Relaxed structures from a DFT study of these cases:
- Zn (P63/mmc)
- pseudomorphic Zn on Ag(110)

They can include metastable forms and reference structures, such as a clean host or a free molecule. Learned potentials proposed many of the starting structures, and made any amorphous part.

Whole layers (Ag11Zn), relaxed in r2SCAN+rVV10 with the first 3 atoms held:
12
Lattice="2.8829 0 0 0 4.077 0 0 0 36.4" pbc="T T F"
Ag 0 0 2
Ag 1.441 2.038 3.441
Ag 0 0 4.883
Ag 1.441 2.038 6.328
Ag 0 0 7.781
Ag 1.441 2.038 9.215
Ag 0 0 10.677
Ag 1.441 2.038 12.098
Ag 0 0 13.579
Ag 1.441 2.038 14.947
Ag 0 0 16.594
Zn 1.441 2.038 17.58

Whole layers (Ag11Zn), relaxed in PBEsol with the first 3 atoms held:
12
Lattice="2.8668 0 0 0 4.0542 0 0 0 36.1965" pbc="T T F"
Ag 0 0 1.989
Ag 1.433 2.027 3.422
Ag 0 0 4.856
Ag 1.433 2.027 6.289
Ag 0 0 7.734
Ag 1.433 2.027 9.158
Ag 0 0 10.612
Ag 1.433 2.027 12.024
Ag 0 0 13.496
Ag 1.433 2.027 14.858
Ag 0 0 16.489
Zn 1.433 2.027 17.477

Whole layers (Ag11Zn), relaxed in rev-vdW-DF2 with the first 3 atoms held:
12
Lattice="2.9051 0 0 0 4.1085 0 0 0 36.6814" pbc="T T F"
Ag 0 0 2.015
Ag 1.453 2.054 3.468
Ag 0 0 4.921
Ag 1.453 2.054 6.374
Ag 0 0 7.838
Ag 1.453 2.054 9.283
Ag 0 0 10.755
Ag 1.453 2.054 12.186
Ag 0 0 13.677
Ag 1.453 2.054 15.059
Ag 0 0 16.699
Zn 1.453 2.054 17.738

Whole layers (Ag11Zn), relaxed in RPBE with the first 3 atoms held:
12
Lattice="2.9775 0 0 0 4.2109 0 0 0 37.5954" pbc="T T F"
Ag 0 0 2.066
Ag 1.489 2.105 3.554
Ag 0 0 5.043
Ag 1.489 2.105 6.534
Ag 0 0 8.034
Ag 1.489 2.105 9.517
Ag 0 0 11.026
Ag 1.489 2.105 12.493
Ag 0 0 14.021
Ag 1.489 2.105 15.43
Ag 0 0 17.15
Zn 1.489 2.105 18.158

Whole layers (Ag11Zn2), relaxed in PBEsol with the first 3 atoms held:
13
Lattice="2.8668 0 0 0 4.0542 0 0 0 36.1965" pbc="T T F"
Ag 0 0 1.989
Ag 1.433 2.027 3.422
Ag 0 0 4.856
Ag 1.433 2.027 6.286
Ag 0 0 7.724
Ag 1.433 2.027 9.159
Ag 0 0 10.594
Ag 1.433 2.027 12.036
Ag 2.866 0 13.455
Ag 1.433 2.027 14.927
Ag 2.866 0 16.293
Zn 1.435 2.027 17.833
Zn 0.002 0 18.889

Whole layers (Ag11Zn2), relaxed in rev-vdW-DF2 with the first 3 atoms held:
13
Lattice="2.9051 0 0 0 4.1085 0 0 0 36.6814" pbc="T T F"
Ag 0 0 2.015
Ag 1.453 2.054 3.468
Ag 0 0 4.921
Ag 1.453 2.054 6.372
Ag 0 0 7.83
Ag 1.453 2.054 9.284
Ag 0 0 10.739
Ag 1.453 2.054 12.2
Ag 0 0 13.64
Ag 1.453 2.054 15.127
Ag 0.001 0 16.519
Zn 1.454 2.054 18.064
Zn 0.002 0 19.19

Whole layers (Ag11Zn2), relaxed in RPBE with the first 3 atoms held:
13
Lattice="2.9775 0 0 0 4.2109 0 0 0 37.5954" pbc="T T F"
Ag 0 0 2.066
Ag 1.489 2.105 3.554
Ag 0 0 5.043
Ag 1.487 2.105 6.531
Ag 2.973 0 8.026
Ag 1.482 2.105 9.517
Ag 2.968 0 11.009
Ag 1.478 2.105 12.506
Ag 2.965 0 13.981
Ag 1.475 2.105 15.51
Ag 2.964 0 16.924
Zn 1.479 2.105 18.539
Zn 2.969 0 19.646

Whole layers (Ag11Zn2), relaxed in r2SCAN+rVV10 with the first 3 atoms held:
13
Lattice="2.8829 0 0 0 4.077 0 0 0 36.4" pbc="T T F"
Ag 0 0 2
Ag 1.441 2.038 3.441
Ag 0 0 4.883
Ag 1.441 2.038 6.324
Ag 2.881 0 7.772
Ag 1.438 2.038 9.215
Ag 2.878 0 10.659
Ag 1.435 2.038 12.11
Ag 2.875 0 13.537
Ag 1.431 2.038 15.023
Ag 2.872 0 16.387
Zn 1.423 2.038 17.998
Zn 2.863 0 18.989

Whole layers (Ag11Zn2), relaxed in r2SCAN+rVV10 with the first 3 atoms held:
13
Lattice="2.8829 0 0 0 4.077 0 0 0 36.4" pbc="T T F"
Ag 0 0 2
Ag 1.441 2.038 3.441
Ag 0 0 4.883
Ag 1.441 2.038 6.325
Ag 0 0 7.773
Ag 1.441 2.038 9.217
Ag 0 0 10.663
Ag 1.441 2.038 12.108
Ag 0 0 13.551
Ag 1.441 2.038 14.988
Ag 0 0 16.482
Zn 1.441 2.038 17.687
Zn 1.441 0 19.124

Whole layers (Ag11Zn2), relaxed in r2SCAN+rVV10 with the first 3 atoms held:
13
Lattice="2.8829 0 0 0 4.077 0 0 0 36.4" pbc="T T F"
Ag 0 0 2
Ag 1.441 2.038 3.441
Ag 0 0 4.883
Ag 1.441 2.038 6.326
Ag 0 0 7.775
Ag 1.441 2.038 9.218
Ag 0 0 10.664
Ag 1.441 2.038 12.112
Ag 0 0 13.539
Ag 1.441 2.038 15.021
Ag 0 0 16.368
Zn 0 2.038 18.291
Zn 1.441 0 18.687

Whole layers (Ag11Zn2), relaxed in r2SCAN+rVV10 with the first 3 atoms held:
13
Lattice="2.8829 0 0 0 4.077 0 0 0 36.4" pbc="T T F"
Ag 0 0 2
Ag 1.441 2.038 3.441
Ag 0 0 4.883
Ag 1.441 2.038 6.323
Ag 0 0 7.773
Ag 1.441 2.038 9.213
Ag 0 0 10.66
Ag 1.441 2.038 12.108
Ag 0 0 13.533
Ag 1.441 2.038 15.027
Ag 0 0 16.362
Zn 0 2.038 17.919
Zn 0 0 19.296

Whole layers (Ag11Zn2), relaxed in PBEsol with the first 3 atoms held:
13
Lattice="2.8668 0 0 0 4.0542 0 0 0 36.1965" pbc="T T F"
Ag 0 0 1.989
Ag 1.433 2.027 3.422
Ag 0 0 4.856
Ag 1.434 2.027 6.287
Ag 0.001 0 7.726
Ag 1.434 2.027 9.16
Ag 0.001 0 10.595
Ag 1.435 2.027 12.037
Ag 0.002 0 13.45
Ag 1.436 2.027 14.93
Ag 0.003 0 16.259
Zn 0.003 2.027 18.102
Zn 1.436 0 18.583

Whole layers (Ag11Zn2), relaxed in rev-vdW-DF2 with the first 3 atoms held:
13
Lattice="2.9051 0 0 0 4.1085 0 0 0 36.6814" pbc="T T F"
Ag 0 0 2.015
Ag 1.453 2.054 3.468
Ag 0 0 4.921
Ag 1.453 2.054 6.373
Ag 0 0 7.832
Ag 1.453 2.054 9.286
Ag 0 0 10.741
Ag 1.453 2.054 12.202
Ag 0 0 13.637
Ag 1.453 2.054 15.135
Ag 0 0 16.487
Zn 0 2.054 18.368
Zn 1.453 0 18.878

Whole layers (Ag11Zn2), relaxed in RPBE with the first 3 atoms held:
13
Lattice="2.9775 0 0 0 4.2109 0 0 0 37.5954" pbc="T T F"
Ag 0 0 2.066
Ag 1.489 2.105 3.554
Ag 0 0 5.043
Ag 1.489 2.105 6.532
Ag 0 0 8.027
Ag 1.489 2.105 9.518
Ag 0 0 11.009
Ag 1.489 2.105 12.505
Ag 0 0 13.979
Ag 1.489 2.105 15.509
Ag 0 0 16.894
Zn 0.001 2.105 18.888
Zn 1.489 0 19.307

Whole layers (Ag11Zn3), relaxed in PBEsol with the first 3 atoms held:
14
Lattice="2.8668 0 0 0 4.0542 0 0 0 36.1965" pbc="T T F"
Ag 0 0 1.989
Ag 1.433 2.027 3.422
Ag 0 0 4.856
Ag 1.434 2.027 6.289
Ag 0.001 0 7.727
Ag 1.435 2.027 9.154
Ag 0.002 0 10.598
Ag 1.435 2.027 12.021
Ag 0.003 0 13.481
Ag 1.436 2.027 14.86
Ag 0.003 0 16.469
Zn 1.437 2.027 17.456
Zn 1.439 0 19.181
Zn 0.004 2.027 19.687

Whole layers (Ag11Zn3), relaxed in rev-vdW-DF2 with the first 3 atoms held:
14
Lattice="2.9051 0 0 0 4.1085 0 0 0 36.6814" pbc="T T F"
Ag 0 0 2.015
Ag 1.453 2.054 3.468
Ag 0 0 4.921
Ag 1.453 2.054 6.375
Ag 0.001 0 7.832
Ag 1.454 2.054 9.281
Ag 0.001 0 10.743
Ag 1.454 2.054 12.186
Ag 0.002 0 13.665
Ag 1.455 2.054 15.063
Ag 0.003 0 16.683
Zn 1.456 2.054 17.703
Zn 1.455 0 19.482
Zn 0.003 2.054 19.994

Whole layers (Ag11Zn3), relaxed in RPBE with the first 3 atoms held:
14
Lattice="2.9775 0 0 0 4.2109 0 0 0 37.5954" pbc="T T F"
Ag 0 0 2.066
Ag 1.489 2.105 3.554
Ag 0 0 5.043
Ag 1.488 2.105 6.535
Ag 2.977 0 8.027
Ag 1.488 2.105 9.514
Ag 2.976 0 11.012
Ag 1.487 2.105 12.492
Ag 2.976 0 14.008
Ag 1.487 2.105 15.437
Ag 2.976 0 17.115
Zn 1.487 2.105 18.13
Zn 1.486 0 19.971
Zn 2.975 2.105 20.449

Whole layers (Ag11Zn3), relaxed in r2SCAN+rVV10 with the first 3 atoms held:
14
Lattice="2.8829 0 0 0 4.077 0 0 0 36.4" pbc="T T F"
Ag 0 0 2
Ag 1.441 2.038 3.441
Ag 0 0 4.883
Ag 1.441 2.038 6.326
Ag 0 0 7.768
Ag 1.441 2.038 9.21
Ag 0 0 10.654
Ag 1.441 2.038 12.09
Ag 0 0 13.546
Ag 1.441 2.038 14.946
Ag 0 0 16.52
Zn 1.441 2.038 17.588
Zn 1.441 0 19.049
Zn 1.441 2.038 20.388

Whole layers (Ag11Zn3), relaxed in r2SCAN+rVV10 with the first 3 atoms held:
14
Lattice="2.8829 0 0 0 4.077 0 0 0 36.4" pbc="T T F"
Ag 0 0 2
Ag 1.441 2.038 3.441
Ag 0 0 4.883
Ag 1.441 2.038 6.327
Ag 2.882 0 7.773
Ag 1.441 2.038 9.21
Ag 0 0 10.661
Ag 1.441 2.038 12.093
Ag 0 0 13.562
Ag 1.442 2.038 14.947
Ag 0 0 16.568
Zn 1.441 2.038 17.551
Zn 1.441 0 19.289
Zn 2.882 2.038 19.761

Whole layers (Ag11Zn3), relaxed in r2SCAN+rVV10 with the first 3 atoms held:
14
Lattice="2.8829 0 0 0 4.077 0 0 0 36.4" pbc="T T F"
Ag 0 0 2
Ag 1.441 2.038 3.441
Ag 0 0 4.883
Ag 1.441 2.038 6.325
Ag 0 0 7.768
Ag 1.441 2.038 9.207
Ag 0 0 10.653
Ag 1.441 2.038 12.093
Ag 0 0 13.527
Ag 1.441 2.038 14.995
Ag 0 0 16.362
Zn 0 2.038 17.987
Zn 1.441 0 18.781
Zn 1.441 2.038 20.333

Whole layers (Ag11Zn3), relaxed in r2SCAN+rVV10 with the first 3 atoms held:
14
Lattice="2.8829 0 0 0 4.077 0 0 0 36.4" pbc="T T F"
Ag 0 0 2
Ag 1.441 2.038 3.441
Ag 0 0 4.883
Ag 1.441 2.038 6.327
Ag 0 0 7.771
Ag 1.441 2.038 9.209
Ag 0 0 10.655
Ag 1.441 2.038 12.095
Ag 0 0 13.525
Ag 1.441 2.038 15.005
Ag 0 0 16.362
Zn 0 2.038 17.817
Zn 0 0 19.48
Zn 1.441 2.038 20.015

Whole layers (Ag11Zn3), relaxed in r2SCAN+rVV10 with the first 3 atoms held:
14
Lattice="2.8829 0 0 0 4.077 0 0 0 36.4" pbc="T T F"
Ag 0 0 2
Ag 1.441 2.038 3.441
Ag 0 0 4.883
Ag 1.441 2.038 6.326
Ag 0 0 7.768
Ag 1.441 2.038 9.21
Ag 0 0 10.65
Ag 1.441 2.038 12.097
Ag 0 0 13.521
Ag 1.441 2.038 15.007
Ag 0 0 16.359
Zn 0 2.038 17.852
Zn 0 0 19.263
Zn 0 2.038 20.661

Whole layers (Ag11Zn), relaxed in r2SCAN+rVV10 with the first 3 atoms held:
12
Lattice="2.8829 0 0 0 4.077 0 0 0 36.4" pbc="T T F"
Ag 0 0 2
Ag 1.441 2.038 3.441
Ag 0 0 4.883
Ag 1.441 2.038 6.329
Ag 0 0 7.782
Ag 1.441 2.038 9.219
Ag 0 0 10.68
Ag 1.441 2.038 12.102
Ag 0 0 13.586
Ag 1.441 2.038 14.95
Zn 0 0 16.467
Ag 1.441 2.038 17.656

Whole layers (Ag11Zn), relaxed in PBEsol with the first 3 atoms held:
12
Lattice="2.8668 0 0 0 4.0542 0 0 0 36.1965" pbc="T T F"
Ag 0 0 1.989
Ag 1.433 2.027 3.422
Ag 0 0 4.856
Ag 1.433 2.027 6.29
Ag 0 0 7.733
Ag 1.433 2.027 9.159
Ag 0 0 10.61
Ag 1.433 2.027 12.024
Ag 0 0 13.498
Ag 1.433 2.027 14.856
Zn 2.866 0 16.358
Ag 1.432 2.027 17.552

Whole layers (Ag11Zn), relaxed in rev-vdW-DF2 with the first 3 atoms held:
12
Lattice="2.9051 0 0 0 4.1085 0 0 0 36.6814" pbc="T T F"
Ag 0 0 2.015
Ag 1.453 2.054 3.468
Ag 0 0 4.921
Ag 1.453 2.054 6.376
Ag 0 0 7.838
Ag 1.453 2.054 9.285
Ag 0 0 10.755
Ag 1.453 2.054 12.187
Ag 0 0 13.68
Ag 1.453 2.054 15.056
Zn 0 0 16.588
Ag 1.453 2.054 17.8

Whole layers (Ag11Zn), relaxed in RPBE with the first 3 atoms held:
12
Lattice="2.9775 0 0 0 4.2109 0 0 0 37.5954" pbc="T T F"
Ag 0 0 2.066
Ag 1.489 2.105 3.554
Ag 0 0 5.043
Ag 1.489 2.105 6.535
Ag 0 0 8.034
Ag 1.489 2.105 9.52
Ag 0 0 11.026
Ag 1.489 2.105 12.495
Ag 0 0 14.027
Ag 1.489 2.105 15.432
Zn 0 0 17.01
Ag 1.489 2.105 18.236
